Relaxed structures: RuB

In RuB, a fraction x of the Ru atoms was replaced by Fe. Every composition used one cell of 6 atoms with 3 of these sites, and the atoms and the lattice relaxed.

RuB (P-6m2), relaxed in rVV10 (our DFT code):
{"group": "P-6m2", "cell": {"a": 2.889, "c": 2.871}, "sites": [["B", "1d", "1/3", "2/3", 0.5], ["Ru", "1a", 0, 0, 0]]}

RuB (P-6m2), relaxed in SCAN+rVV10 (VASP):
{"group": "P-6m2", "cell": {"a": 2.843, "c": 2.838}, "sites": [["B", "1d", "1/3", "2/3", 0.5], ["Ru", "1a", 0, 0, 0]]}

RuB (P-6m2), relaxed in HSE06 (our DFT code):
{"group": "P-6m2", "cell": {"a": 2.835, "c": 2.834}, "sites": [["B", "1d", "1/3", "2/3", 0.5], ["Ru", "1a", 0, 0, 0]]}

RuB (P-6m2), relaxed in HISS (our DFT code):
{"group": "P-6m2", "cell": {"a": 2.822, "c": 2.825}, "sites": [["B", "1d", "1/3", "2/3", 0.5], ["Ru", "1a", 0, 0, 0]]}

FeRu2B3 (R32), relaxed in PBEsol (VASP):
{"group": "R32", "cell": {"a": 4.814, "c": 8.372}, "sites": [["B", "9e", 0, 0.3448, 0.5], ["Fe", "3a", 0, 0, 0], ["Ru", "6c", 0, 0, 0.3334]]}

FeRu2B3 (R32), relaxed in rVV10 (our DFT code):
{"group": "R32", "cell": {"a": 4.896, "c": 8.455}, "sites": [["B", "9e", 0, 0.3444, 0.5], ["Fe", "3a", 0, 0, 0], ["Ru", "6c", 0, 0, 0.3329]]}

FeRu2B3 (R32), relaxed in SCAN+rVV10 (VASP):
{"group": "R32", "cell": {"a": 4.818, "c": 8.357}, "sites": [["B", "9e", 0, 0.3449, 0.5], ["Fe", "3a", 0, 0, 0], ["Ru", "6c", 0, 0, 0.3331]]}

FeRu2B3 (R32), relaxed in HSE06 (our DFT code):
{"group": "R32", "cell": {"a": 4.799, "c": 8.358}, "sites": [["B", "9e", 0, 0.3454, 0.5], ["Fe", "3a", 0, 0, 0], ["Ru", "6c", 0, 0, 0.333]]}

FeRu2B3 (R32), relaxed in HISS (our DFT code):
{"group": "R32", "cell": {"a": 4.773, "c": 8.339}, "sites": [["B", "9e", 0, 0.3462, 0.5], ["Fe", "3a", 0, 0, 0], ["Ru", "6c", 0, 0, 0.333]]}

Fe2RuB3 (R32), relaxed in PBEsol (VASP):
{"group": "R32", "cell": {"a": 4.685, "c": 8.212}, "sites": [["B", "9e", 0, 0.3181, 0.5], ["Fe", "6c", 0, 0, 0.3328], ["Ru", "3a", 0, 0, 0]]}

Fe2RuB3 (R32), relaxed in rVV10 (our DFT code):
{"group": "R32", "cell": {"a": 4.764, "c": 8.284}, "sites": [["B", "9e", 0, 0.3184, 0.5], ["Fe", "6c", 0, 0, 0.3335], ["Ru", "3a", 0, 0, 0]]}

Fe2RuB3 (R32), relaxed in SCAN+rVV10 (VASP):
{"group": "R32", "cell": {"a": 4.685, "c": 8.194}, "sites": [["B", "9e", 0, 0.3181, 0.5], ["Fe", "6c", 0, 0, 0.3333], ["Ru", "3a", 0, 0, 0]]}

Fe2RuB3 (R32), relaxed in HSE06 (our DFT code):
{"group": "R32", "cell": {"a": 4.664, "c": 8.189}, "sites": [["B", "9e", 0, 0.3174, 0.5], ["Fe", "6c", 0, 0, 0.3335], ["Ru", "3a", 0, 0, 0]]}

Fe2RuB3 (R32), relaxed in HISS (our DFT code):
{"group": "R32", "cell": {"a": 4.633, "c": 8.169}, "sites": [["B", "9e", 0, 0.3167, 0.5], ["Fe", "6c", 0, 0, 0.3335], ["Ru", "3a", 0, 0, 0]]}

FeB (P-6m2), relaxed in r2SCAN (our DFT code):
{"group": "P-6m2", "cell": {"a": 2.632, "c": 2.673}, "sites": [["B", "1d", "1/3", "2/3", 0.5], ["Fe", "1a", 0, 0, 0]]}

FeB (P-6m2), relaxed in PBEsol (VASP):
{"group": "P-6m2", "cell": {"a": 2.621, "c": 2.679}, "sites": [["B", "1d", "1/3", "2/3", 0.5], ["Fe", "1a", 0, 0, 0]]}

FeB (P-6m2), relaxed in rVV10 (our DFT code):
{"group": "P-6m2", "cell": {"a": 2.663, "c": 2.699}, "sites": [["B", "1d", "1/3", "2/3", 0.5], ["Fe", "1a", 0, 0, 0]]}

FeB (P-6m2), relaxed in SCAN+rVV10 (VASP):
{"group": "P-6m2", "cell": {"a": 2.616, "c": 2.672}, "sites": [["B", "1d", "1/3", "2/3", 0.5], ["Fe", "1a", 0, 0, 0]]}

FeB (P-6m2), relaxed in HSE06 (our DFT code):
{"group": "P-6m2", "cell": {"a": 2.603, "c": 2.665}, "sites": [["B", "1d", "1/3", "2/3", 0.5], ["Fe", "1a", 0, 0, 0]]}

FeB (P-6m2), relaxed in HISS (our DFT code):
{"group": "P-6m2", "cell": {"a": 2.583, "c": 2.657}, "sites": [["B", "1d", "1/3", "2/3", 0.5], ["Fe", "1a", 0, 0, 0]]}
